Relaxed structures: amorphous Er0.5Zn0.5O0.91N0.23 on GaN

The learned potential PET-MAD made the insulator by melting and quenching. DFT then relaxed each cell, the stacks only partly.

A periodic stack with two interfaces, and hydrogen caps where the channel is cut (Er29Ga120H18N135O59Zn29), relaxed in r2SCAN:
390
Lattice="9.5674 5.5237 0 -9.5674 5.5237 0 0 0 50.3869" pbc="T T T"
Ga 1.536 8.278 0.033
Ga 0.005 11.013 0.015
Ga 1.607 2.708 0.269
Ga -0.009 5.541 0.258
N -3.125 1.837 0.623
N -4.745 4.565 0.618
N -1.603 4.633 0.65
N 1.629 4.602 0.553
N 4.807 4.616 0.613
N -6.375 7.276 0.572
N -3.217 7.357 0.628
N 3.225 7.367 0.567
N 0.011 1.826 0.679
N -0.058 7.358 0.701
N -1.589 10.091 0.65
N 1.591 10.106 0.667
Ga -4.782 4.596 2.549
Ga 3.203 7.373 2.539
Ga -0.016 1.827 2.625
Ga -7.967 4.608 2.579
Ga -1.619 4.603 2.607
Ga 1.614 4.614 2.625
Ga 4.794 4.608 2.562
Ga -6.355 7.331 2.575
Ga -3.187 7.362 2.562
Ga -0.013 7.387 2.632
Ga 6.378 7.363 2.564
Ga -1.598 10.119 2.577
N 0 0 3.237
N -4.784 2.762 3.237
N -1.595 2.762 3.237
N 1.595 2.762 3.237
N 4.784 2.762 3.237
N -6.378 5.524 3.237
N -3.189 5.524 3.237
N 0 5.524 3.237
N 3.189 5.524 3.237
N 6.378 5.524 3.237
N -1.595 8.286 3.237
N 1.595 8.286 3.237
Ga 0 0 5.194
Ga -4.784 2.762 5.194
Ga -1.595 2.762 5.194
Ga 1.595 2.762 5.194
Ga 4.784 2.762 5.194
Ga -6.378 5.524 5.194
Ga -3.189 5.524 5.194
Ga 0 5.524 5.194
Ga 3.189 5.524 5.194
Ga 6.378 5.524 5.194
Ga -1.595 8.286 5.194
Ga 1.595 8.286 5.194
N -3.189 1.841 5.835
N 0 1.841 5.835
N 3.189 1.841 5.835
N -7.973 4.603 5.835
N -4.784 4.603 5.835
N -1.595 4.603 5.835
N 1.595 4.603 5.835
N 4.784 4.603 5.835
N 7.973 4.603 5.835
N -3.189 7.365 5.835
N 0 7.365 5.835
N 3.189 7.365 5.835
Ga -3.189 1.841 7.792
Ga 0 1.841 7.792
Ga 3.189 1.841 7.792
Ga -7.973 4.603 7.792
Ga -4.784 4.603 7.792
Ga -1.595 4.603 7.792
Ga 1.595 4.603 7.792
Ga 4.784 4.603 7.792
Ga 7.973 4.603 7.792
Ga -3.189 7.365 7.792
Ga 0 7.365 7.792
Ga 3.189 7.365 7.792
N 0 0 8.432
N -4.784 2.762 8.432
N -1.595 2.762 8.432
N 1.595 2.762 8.432
N 4.784 2.762 8.432
N -6.378 5.524 8.432
N -3.189 5.524 8.432
N 0 5.524 8.432
N 3.189 5.524 8.432
N 6.378 5.524 8.432
N -1.595 8.286 8.432
N 1.595 8.286 8.432
Ga 0 0 10.389
Ga -4.784 2.762 10.389
Ga -1.595 2.762 10.389
Ga 1.595 2.762 10.389
Ga 4.784 2.762 10.389
Ga -6.378 5.524 10.389
Ga -3.189 5.524 10.389
Ga 0 5.524 10.389
Ga 3.189 5.524 10.389
Ga 6.378 5.524 10.389
Ga -1.595 8.286 10.389
Ga 1.595 8.286 10.389
N -3.189 1.841 11.029
N 0 1.841 11.029
N 3.189 1.841 11.029
N -7.973 4.603 11.029
N -4.784 4.603 11.029
N -1.595 4.603 11.029
N 1.595 4.603 11.029
N 4.784 4.603 11.029
N 7.973 4.603 11.029
N -3.189 7.365 11.029
N 0 7.365 11.029
N 3.189 7.365 11.029
H -3.189 1.841 12.049
H 0 1.841 12.049
H 3.189 1.841 12.049
H -7.973 4.603 12.049
H -1.595 4.603 12.049
H 4.784 4.603 12.049
H -3.189 7.365 12.049
H 0 7.365 12.049
H 3.189 7.365 12.049
H -3.189 1.841 16.009
H 0 1.841 16.009
H 3.189 1.841 16.009
H -7.973 4.603 16.009
H -1.595 4.603 16.009
H 4.784 4.603 16.009
H -3.189 7.365 16.009
H 0 7.365 16.009
H 3.189 7.365 16.009
N -3.189 1.841 17.029
N 0 1.841 17.029
N 3.189 1.841 17.029
N -7.973 4.603 17.029
N -4.784 4.603 17.029
N -1.595 4.603 17.029
N 1.595 4.603 17.029
N 4.784 4.603 17.029
N 7.973 4.603 17.029
N -3.189 7.365 17.029
N 0 7.365 17.029
N 3.189 7.365 17.029
Ga 0 0 17.669
Ga -4.784 2.762 17.669
Ga -1.595 2.762 17.669
Ga 1.595 2.762 17.669
Ga 4.784 2.762 17.669
Ga -6.378 5.524 17.669
Ga -3.189 5.524 17.669
Ga 0 5.524 17.669
Ga 3.189 5.524 17.669
Ga 6.378 5.524 17.669
Ga -1.595 8.286 17.669
Ga 1.595 8.286 17.669
N 0 0 19.626
N -4.784 2.762 19.626
N -1.595 2.762 19.626
N 1.595 2.762 19.626
N 4.784 2.762 19.626
N -6.378 5.524 19.626
N -3.189 5.524 19.626
N 0 5.524 19.626
N 3.189 5.524 19.626
N 6.378 5.524 19.626
N -1.595 8.286 19.626
N 1.595 8.286 19.626
Ga -3.189 1.841 20.266
Ga 0 1.841 20.266
Ga 3.189 1.841 20.266
Ga -7.973 4.603 20.266
Ga -4.784 4.603 20.266
Ga -1.595 4.603 20.266
Ga 1.595 4.603 20.266
Ga 4.784 4.603 20.266
Ga 7.973 4.603 20.266
Ga -3.189 7.365 20.266
Ga 0 7.365 20.266
Ga 3.189 7.365 20.266
N -3.189 1.841 22.223
N 0 1.841 22.223
N 3.189 1.841 22.223
N -7.973 4.603 22.223
N -4.784 4.603 22.223
N -1.595 4.603 22.223
N 1.595 4.603 22.223
N 4.784 4.603 22.223
N 7.973 4.603 22.223
N -3.189 7.365 22.223
N 0 7.365 22.223
N 3.189 7.365 22.223
Ga 0 0 22.863
Ga -4.784 2.762 22.863
Ga -1.595 2.762 22.863
Ga 1.595 2.762 22.863
Ga 4.784 2.762 22.863
Ga -6.378 5.524 22.863
Ga -3.189 5.524 22.863
Ga 0 5.524 22.863
Ga 3.189 5.524 22.863
Ga 6.378 5.524 22.863
Ga -1.595 8.286 22.863
Ga 1.595 8.286 22.863
N 0 0 24.82
N -4.784 2.762 24.82
N -1.595 2.762 24.82
N 1.595 2.762 24.82
N 4.784 2.762 24.82
N -6.378 5.524 24.82
N -3.189 5.524 24.82
N 0 5.524 24.82
N 3.189 5.524 24.82
N 6.378 5.524 24.82
N -1.595 8.286 24.82
N 1.595 8.286 24.82
Ga -7.976 4.629 25.436
Ga -0.026 7.354 25.448
Ga 3.207 7.352 25.415
Ga -3.181 1.847 25.49
Ga -0.01 1.844 25.493
Ga 3.196 1.852 25.46
Ga -4.783 4.604 25.475
Ga -1.59 4.598 25.514
Ga 1.589 4.612 25.466
Ga 4.789 4.603 25.486
Ga 7.961 4.607 25.494
Ga -3.192 7.363 25.48
N -3.193 1.875 27.433
N 3.202 1.878 27.387
N -7.992 4.625 27.43
N -4.808 4.609 27.42
N 1.569 4.639 27.395
N 4.786 4.619 27.43
N -3.183 7.357 27.43
N -0.031 7.398 27.44
N 3.179 7.352 27.358
N -0.016 1.826 27.457
N -1.575 4.613 27.483
N 7.932 4.617 27.457
Ga 1.604 8.288 27.711
Ga 1.601 2.794 27.989
Ga 4.8 2.78 28.092
Ga -3.211 5.513 28.06
Ga 3.176 5.515 28.064
Ga 9.524 5.506 28.1
Ga -6.379 5.58 28.057
Ga 6.337 5.579 28.125
Ga -1.637 8.309 28.118
Ga 4.756 8.279 28.063
Ga -1.612 2.751 28.197
Ga 0.035 5.565 28.175
O 1.648 2.877 29.818
O 4.51 8.166 29.845
O -3.247 5.41 29.947
O 3.133 5.556 29.865
O -6.462 5.663 29.867
O -4.652 8.223 29.915
O 6.305 5.742 29.961
O -1.704 8.344 29.987
O -0.102 10.93 29.992
N -1.438 2.795 30.119
N 0.092 5.732 30.099
Zn -1.462 4.68 30.437
Zn 0.165 1.838 30.584
Zn 1.609 4.779 30.841
Zn -3.292 7.209 30.842
Zn -8.035 5.024 30.939
Er -4.989 4.381 31.128
Zn -0.315 7.302 31.052
Er 3.244 2.301 31.221
Er 7.497 4.635 31.261
Er 4.475 6.407 31.269
Zn -2.553 2.297 31.549
O -6.922 4.065 32.086
O 1.394 1.264 32.16
O -5.245 6.25 32.248
O 2.608 4.064 32.333
O -4.128 2.743 32.432
O 5.614 4.83 32.461
O 7.977 6.404 32.634
O -2.534 7.019 32.583
O 0.025 8.336 32.561
Zn 1.874 8.123 33.146
O 3.283 6.783 33.203
Er -0.037 1.972 33.665
Er -6.79 5.702 33.833
Zn -4.003 6.391 33.77
Er 3.713 4.845 34.043
Zn 6.791 5.4 33.959
Er -1.282 7.659 34.218
O -0.66 3.831 34.399
Er 4.605 8.229 34.674
O 2.636 9.233 34.728
O -1.777 9.576 34.833
N -5.468 7.337 34.888
O 0.998 0.789 34.998
N -3.994 4.768 34.993
O 5.453 6.206 35.061
O 0.356 7.017 35.435
Zn 0.605 4.807 35.544
Zn -2.252 4.145 35.599
N 2.488 4.749 35.942
Zn 3.156 2.964 36.132
O -2.413 7.284 36.542
Er 1.59 8.522 36.504
Er -4.397 6.287 36.595
Zn 6.494 6.394 36.686
Zn -2.312 9.168 36.706
Zn -8.007 6.373 36.763
O 3.53 7.628 36.888
O -0.937 4.673 37.006
O -2.996 2.748 37.075
Zn -0.692 6.56 37.284
N 2.907 1.872 37.728
N 7.228 5.107 37.839
O 1.239 10.257 37.811
Er 2.573 5.76 37.979
O 0.859 7.295 38.189
O -4.961 4.973 38.339
Er -4.756 2.889 38.48
Zn 9.035 5.522 38.54
Zn 1.557 2.84 38.723
Er -1.422 3.324 38.728
O 1.036 4.618 39.108
Er -6.687 5.78 39.271
N 0.126 1.705 39.38
O 4.132 5.053 39.515
O 3.136 7.718 39.746
O -3.19 2.025 39.795
Er 6.294 5.394 39.873
Zn 1.296 8.474 39.919
N -1.901 4.723 40.43
O -1.19 10.331 40.437
O -7.83 4.717 40.837
Zn 3.142 6.245 40.841
O -5.574 6.848 40.821
Er 0.179 5.385 40.931
O 0.103 7.488 41.089
Er 0.046 0.705 41.384
Zn -2.769 3.2 41.427
Er 3.838 3.406 41.447
Er -3.604 5.899 41.368
O 5.91 4.028 41.612
O 2.235 4.942 41.773
Er -1.434 8.739 41.935
O -1.277 2.189 42.312
Zn -6.401 4.82 42.278
N -4.484 4.123 42.39
N -2.67 7.228 42.941
O 8.317 4.894 43.343
O 3.977 3.01 43.56
N -7.473 5.625 43.76
O 5.538 6.197 43.812
Er 5.793 3.975 43.974
Er -2.027 1.373 44.113
Er 4.822 8.211 44.111
Zn -3.388 6.314 44.328
Zn -6.048 6.817 44.45
Zn 0.185 10.664 44.653
Zn -7.257 4.201 45.104
O -3.14 2.888 45.489
N -4.587 6.22 45.716
O 3.614 8.523 45.815
O -1.27 0.733 45.972
N 0.661 9.459 46.1
O 6.165 3.878 46.188
Er -4.588 4.478 47.119
Er -1.241 9.889 47.192
Er -2.445 1.902 47.4
Er -3.56 7.485 47.358
Zn -8.06 4.778 47.647
Zn 4.984 4.667 47.731
Er 2.984 7.655 47.721
N -6.349 4.699 48.41
O 3.429 5.639 48.402
O 5.109 8.092 48.417
O -3.354 5.605 48.48
O 6.587 5.564 48.484
O -1.849 8.239 48.495
O 4.593 2.912 48.56
O -1.266 3.032 48.609
O -0.054 11.002 48.603
O 1.218 7.926 48.692
Ga -6.367 5.34 50.171
Ga -4.69 2.753 50.293
Ga -3.209 5.532 50.304
Ga 3.264 5.536 50.257
Ga 6.444 5.522 50.346
Ga -1.629 8.267 50.305
Ga -1.535 2.797 50.358
Ga 4.766 2.76 50.373

A periodic stack with two interfaces, and hydrogen caps where the channel is cut (Er29Ga120H18N135O59Zn29), relaxed in r2SCAN:
390
Lattice="9.5674 5.5237 0 -9.5674 5.5237 0 0 0 49.5211" pbc="T T T"
Ga -4.769 2.773 0.144
Ga 1.604 2.823 0.262
Ga -1.631 2.773 0.377
N 0.005 1.852 0.632
N -7.981 4.608 0.575
N 1.641 4.649 0.643
N 4.801 4.563 0.55
N 7.979 4.608 0.607
N -4.808 4.656 0.632
N -6.397 7.342 0.571
N -3.189 7.343 0.592
N 0.003 7.331 0.619
N 3.198 7.335 0.603
N -1.629 4.62 0.652
N 6.391 7.315 0.721
Ga 4.779 4.598 2.51
Ga -3.19 7.368 2.546
Ga 3.174 7.35 2.55
Ga 1.601 10.118 2.539
Ga -4.787 4.623 2.576
Ga -1.601 4.638 2.622
Ga 1.609 4.637 2.597
Ga 7.964 4.602 2.556
Ga -6.355 7.35 2.571
Ga 0.003 7.37 2.553
Ga 0.009 1.823 2.655
Ga 6.36 7.339 2.655
N 0 0 3.237
N -4.784 2.762 3.237
N -1.595 2.762 3.237
N 1.595 2.762 3.237
N 4.784 2.762 3.237
N -6.378 5.524 3.237
N -3.189 5.524 3.237
N 0 5.524 3.237
N 3.189 5.524 3.237
N 6.378 5.524 3.237
N -1.595 8.286 3.237
N 1.595 8.286 3.237
Ga 0 0 5.194
Ga -4.784 2.762 5.194
Ga -1.595 2.762 5.194
Ga 1.595 2.762 5.194
Ga 4.784 2.762 5.194
Ga -6.378 5.524 5.194
Ga -3.189 5.524 5.194
Ga 0 5.524 5.194
Ga 3.189 5.524 5.194
Ga 6.378 5.524 5.194
Ga -1.595 8.286 5.194
Ga 1.595 8.286 5.194
N -3.189 1.841 5.835
N 0 1.841 5.835
N 3.189 1.841 5.835
N -7.973 4.603 5.835
N -4.784 4.603 5.835
N -1.595 4.603 5.835
N 1.595 4.603 5.835
N 4.784 4.603 5.835
N 7.973 4.603 5.835
N -3.189 7.365 5.835
N 0 7.365 5.835
N 3.189 7.365 5.835
Ga -3.189 1.841 7.792
Ga 0 1.841 7.792
Ga 3.189 1.841 7.792
Ga -7.973 4.603 7.792
Ga -4.784 4.603 7.792
Ga -1.595 4.603 7.792
Ga 1.595 4.603 7.792
Ga 4.784 4.603 7.792
Ga 7.973 4.603 7.792
Ga -3.189 7.365 7.792
Ga 0 7.365 7.792
Ga 3.189 7.365 7.792
N 0 0 8.432
N -4.784 2.762 8.432
N -1.595 2.762 8.432
N 1.595 2.762 8.432
N 4.784 2.762 8.432
N -6.378 5.524 8.432
N -3.189 5.524 8.432
N 0 5.524 8.432
N 3.189 5.524 8.432
N 6.378 5.524 8.432
N -1.595 8.286 8.432
N 1.595 8.286 8.432
Ga 0 0 10.389
Ga -4.784 2.762 10.389
Ga -1.595 2.762 10.389
Ga 1.595 2.762 10.389
Ga 4.784 2.762 10.389
Ga -6.378 5.524 10.389
Ga -3.189 5.524 10.389
Ga 0 5.524 10.389
Ga 3.189 5.524 10.389
Ga 6.378 5.524 10.389
Ga -1.595 8.286 10.389
Ga 1.595 8.286 10.389
N -3.189 1.841 11.029
N 0 1.841 11.029
N 3.189 1.841 11.029
N -7.973 4.603 11.029
N -4.784 4.603 11.029
N -1.595 4.603 11.029
N 1.595 4.603 11.029
N 4.784 4.603 11.029
N 7.973 4.603 11.029
N -3.189 7.365 11.029
N 0 7.365 11.029
N 3.189 7.365 11.029
H -3.189 1.841 12.049
H 0 1.841 12.049
H 3.189 1.841 12.049
H -7.973 4.603 12.049
H -1.595 4.603 12.049
H 4.784 4.603 12.049
H -3.189 7.365 12.049
H 0 7.365 12.049
H 3.189 7.365 12.049
H -3.189 1.841 16.009
H 0 1.841 16.009
H 3.189 1.841 16.009
H -7.973 4.603 16.009
H -1.595 4.603 16.009
H 4.784 4.603 16.009
H -3.189 7.365 16.009
H 0 7.365 16.009
H 3.189 7.365 16.009
N -3.189 1.841 17.029
N 0 1.841 17.029
N 3.189 1.841 17.029
N -7.973 4.603 17.029
N -4.784 4.603 17.029
N -1.595 4.603 17.029
N 1.595 4.603 17.029
N 4.784 4.603 17.029
N 7.973 4.603 17.029
N -3.189 7.365 17.029
N 0 7.365 17.029
N 3.189 7.365 17.029
Ga 0 0 17.669
Ga -4.784 2.762 17.669
Ga -1.595 2.762 17.669
Ga 1.595 2.762 17.669
Ga 4.784 2.762 17.669
Ga -6.378 5.524 17.669
Ga -3.189 5.524 17.669
Ga 0 5.524 17.669
Ga 3.189 5.524 17.669
Ga 6.378 5.524 17.669
Ga -1.595 8.286 17.669
Ga 1.595 8.286 17.669
N 0 0 19.626
N -4.784 2.762 19.626
N -1.595 2.762 19.626
N 1.595 2.762 19.626
N 4.784 2.762 19.626
N -6.378 5.524 19.626
N -3.189 5.524 19.626
N 0 5.524 19.626
N 3.189 5.524 19.626
N 6.378 5.524 19.626
N -1.595 8.286 19.626
N 1.595 8.286 19.626
Ga -3.189 1.841 20.266
Ga 0 1.841 20.266
Ga 3.189 1.841 20.266
Ga -7.973 4.603 20.266
Ga -4.784 4.603 20.266
Ga -1.595 4.603 20.266
Ga 1.595 4.603 20.266
Ga 4.784 4.603 20.266
Ga 7.973 4.603 20.266
Ga -3.189 7.365 20.266
Ga 0 7.365 20.266
Ga 3.189 7.365 20.266
N -3.189 1.841 22.223
N 0 1.841 22.223
N 3.189 1.841 22.223
N -7.973 4.603 22.223
N -4.784 4.603 22.223
N -1.595 4.603 22.223
N 1.595 4.603 22.223
N 4.784 4.603 22.223
N 7.973 4.603 22.223
N -3.189 7.365 22.223
N 0 7.365 22.223
N 3.189 7.365 22.223
Ga 0 0 22.863
Ga -4.784 2.762 22.863
Ga -1.595 2.762 22.863
Ga 1.595 2.762 22.863
Ga 4.784 2.762 22.863
Ga -6.378 5.524 22.863
Ga -3.189 5.524 22.863
Ga 0 5.524 22.863
Ga 3.189 5.524 22.863
Ga 6.378 5.524 22.863
Ga -1.595 8.286 22.863
Ga 1.595 8.286 22.863
N 0 0 24.82
N -4.784 2.762 24.82
N -1.595 2.762 24.82
N 1.595 2.762 24.82
N 4.784 2.762 24.82
N -6.378 5.524 24.82
N -3.189 5.524 24.82
N 0 5.524 24.82
N 3.189 5.524 24.82
N 6.378 5.524 24.82
N -1.595 8.286 24.82
N 1.595 8.286 24.82
Ga -0.025 1.823 25.442
Ga 1.59 4.635 25.43
Ga -6.354 7.36 25.425
Ga -7.966 4.599 25.485
Ga -4.788 4.619 25.487
Ga -1.587 4.604 25.501
Ga 4.797 4.604 25.481
Ga -3.172 7.362 25.504
Ga -0.013 7.372 25.517
Ga 3.184 7.364 25.485
Ga 6.368 7.363 25.481
Ga -1.598 10.116 25.523
N -0.011 1.809 27.445
N -3.231 1.877 27.423
N 3.197 1.89 27.39
N -7.938 4.6 27.438
N 1.588 4.632 27.394
N 4.834 4.591 27.418
N -4.832 4.679 27.445
N 3.177 7.333 27.444
N -1.552 4.582 27.467
N -3.154 7.332 27.453
N -0.021 7.376 27.473
N -1.577 10.125 27.485
Ga 1.575 2.785 27.692
Ga -4.839 2.821 28.031
Ga -1.63 2.735 28.097
Ga -3.166 5.481 28.102
Ga 3.24 5.471 28.063
Ga -6.44 5.62 28.132
Ga -4.731 8.278 28.075
Ga 1.592 8.278 28.109
Ga 0.044 10.997 28.115
Ga 0.021 5.556 28.165
Ga 6.39 5.557 28.163
Ga -1.608 8.28 28.268
O -1.666 2.526 29.938
O -5.028 3.096 29.856
O 3.163 5.141 29.862
O -3.128 5.227 29.946
O -4.675 8.145 29.903
O 1.503 8.231 29.935
O -9.323 5.413 29.971
O 0.239 5.476 30.005
N 6.397 5.702 30.043
O -6.609 6.095 29.975
N -1.723 8.304 30.205
Zn 6.256 3.936 30.735
Zn 8.184 6.089 30.737
Zn -2.889 6.929 30.808
Er -5.199 4.951 31.006
Er 2.031 6.48 31.127
Er 5.757 7.476 31.091
Er 3.268 3.381 31.188
Er -0.804 4.039 31.194
Er 0.034 9.049 31.269
O 0.931 2.866 31.59
Er -8.07 6.274 31.849
O 5.158 3.799 32.394
O -6.844 4.503 32.366
O -3.891 6.174 32.388
O 4.046 7.119 32.374
O -2.533 3.019 32.584
O 2.487 4.913 32.58
N 9.007 5.521 32.615
O 0.912 7.658 32.75
O 2.958 2.065 33.055
O -0.535 4.914 33.289
Zn 4.272 5.384 33.258
Zn -1.738 1.438 33.449
Zn 2.86 8.4 33.441
Er -2.693 4.937 33.847
Er 1.27 3.715 33.874
Er -4.641 7.66 33.861
Zn -0.721 10.488 34.539
O -2.102 6.861 34.639
Er 0.009 6.862 34.564
O 4.304 4.515 35.046
O 0.469 2.202 35.157
O -4.524 5.903 35.229
N 7.529 6.276 35.325
N 3.122 8.007 35.368
Zn 6.045 5.152 35.617
O 1.162 5.281 35.62
O -0.048 8.978 35.585
O -2.73 4.038 35.832
Zn -1.379 2.599 35.859
Zn 1.785 9.291 35.944
Er -5.02 4.035 36.26
Er 3.155 5.987 36.384
O -3.005 8.691 36.637
Er -2.946 6.505 36.689
O -6.923 5.247 36.786
Er 1.272 1.506 37.072
O 5.227 5.831 37.414
O -0.914 6.595 37.391
O 2.591 3.567 37.582
O -0.634 2.754 37.741
Er 0.341 4.835 37.718
Er -1 8.917 37.66
O 9.26 5.518 37.781
Er 4.886 3.653 37.958
Er 7.332 6.476 38.129
O 2.071 6.166 38.334
O -4.744 3.98 38.365
O -4.358 7.047 38.533
Zn -5.818 5.621 38.736
O 7.047 4.488 39.198
O -7.52 6.554 39.155
Zn 2.557 4.516 39.49
Zn -8.732 5.105 39.502
Zn 1.742 7.584 39.581
N 0.295 8.783 39.628
O 4.325 3.976 40.051
O -2.926 1.727 40.204
Zn 1.118 2.321 40.159
N 0.779 4.16 40.241
Er -4.588 3.382 40.443
Zn -4.722 7.369 40.439
O 3.399 7.463 40.701
Zn -1.121 9.34 40.727
O -5.4 5.39 40.802
Er 5.751 5.263 41.025
O 0.091 0.844 41.117
Zn -1.403 2.197 41.227
Zn 0.662 4.544 42.101
O 7.411 4.456 42.127
Zn 2.839 6.436 42.146
O -4.457 7.627 42.294
N -3.761 3.794 42.61
O -0.569 2.953 42.843
O 4.419 5.413 42.839
Er -5.183 5.757 42.983
Er 0.446 0.969 43.265
N 1.416 5.853 43.323
Zn 4.679 3.476 43.542
Zn 4.904 8.156 43.745
Zn -2.236 3.535 43.754
O -7.163 6.157 43.907
Zn 0.205 6.992 44.019
Zn -2.004 9.614 44.011
O 3.154 3.435 44.769
O 8.767 5.548 44.762
Er 3.129 5.558 44.896
O -0.937 8.066 44.857
O 6 3.662 45.02
O -4.587 6.095 45.149
N 4.057 7.697 45.252
O -2.074 3.217 45.635
Er -6.287 7.179 45.977
Er -3.017 7.378 46.309
Er -1.665 1.165 46.406
Er -4.909 4.236 46.465
Er -0.038 9.288 46.572
Zn 5.103 4.321 46.907
Zn -1.44 4.526 46.865
Zn 4.731 6.863 46.939
Zn 1.449 6.356 47.227
N 3.292 5.504 47.321
O -3.117 5.434 47.524
O -6.346 5.496 47.492
N 6.348 5.725 47.483
N -4.795 8.037 47.452
N 1.531 8.239 47.502
O -0.134 0.229 47.615
N 0.156 4.988 47.627
O -1.595 8.337 47.651
O -4.318 2.917 47.926
Ga 3.257 5.5 49.283
Ga -4.775 8.232 49.326
Ga -6.407 5.501 49.361
Ga -3.216 5.521 49.421
Ga -0.009 5.488 49.442
Ga 6.394 5.51 49.37
Ga 1.606 8.269 49.371
Ga 9.56 5.52 49.465
Ga -1.58 8.268 49.499
